Relaxed point defects in ScAgZn4 (F-43m)

Each is one defect in a periodic cell, named by the atoms that it adds and removes. Nearby atoms may have rearranged, and its site needn't be the most stable one. Unless it was free, the lattice is the bulk crystal's, which may come from another functional.

One Zn vacancy (Ag8Sc8Zn31), relaxed in r2SCAN:
47
Lattice="7.2439 0 -7.2439 -7.2439 -7.2439 0 0 7.2439 -7.2439" pbc="T T T"
Sc 0.007 0.007 -14.481
Sc 3.629 3.629 -14.452
Ag 1.799 1.799 -12.689
Ag 5.415 5.415 -12.674
Zn 0.909 -0.925 -11.757
Zn -0.925 0.909 -11.757
Zn 4.557 2.776 -11.711
Zn 2.776 4.557 -11.711
Sc 3.629 0.036 -10.859
Sc 0.036 3.629 -10.859
Sc 7.215 3.628 -10.86
Sc 3.628 7.215 -10.86
Zn -0.972 -0.972 -10.005
Zn 0.91 0.91 -9.963
Zn 2.776 2.776 -9.931
Ag 5.415 1.813 -9.072
Ag 1.813 5.415 -9.072
Ag 1.831 -1.802 -9.046
Ag -1.802 1.831 -9.046
Zn 0.909 -4.513 -8.169
Zn -0.972 -2.762 -8.216
Zn -2.762 -0.972 -8.216
Zn -4.513 0.909 -8.169
Zn 4.534 -0.902 -8.146
Zn 2.705 0.914 -8.15
Zn 0.914 2.705 -8.15
Zn -0.902 4.534 -8.146
Sc -0.047 -0.047 -7.291
Sc 3.628 3.628 -7.273
Zn -0.925 -4.513 -6.335
Zn 0.91 -2.719 -6.334
Zn -4.513 -0.925 -6.335
Zn 2.705 -0.906 -6.33
Zn -2.719 0.91 -6.334
Zn 4.531 0.91 -6.334
Zn -0.906 2.705 -6.33
Zn 0.91 4.531 -6.334
Ag 1.793 1.793 -5.451
Ag -1.802 -1.802 -5.412
Zn -2.721 -4.531 -4.531
Zn -4.531 -2.721 -4.531
Zn 0.914 -0.906 -4.539
Zn -0.906 0.914 -4.539
Zn -4.531 -4.531 -2.721
Zn -2.71 -2.71 -2.71
Zn -0.902 -0.902 -2.71
Zn 0.91 0.91 -2.713
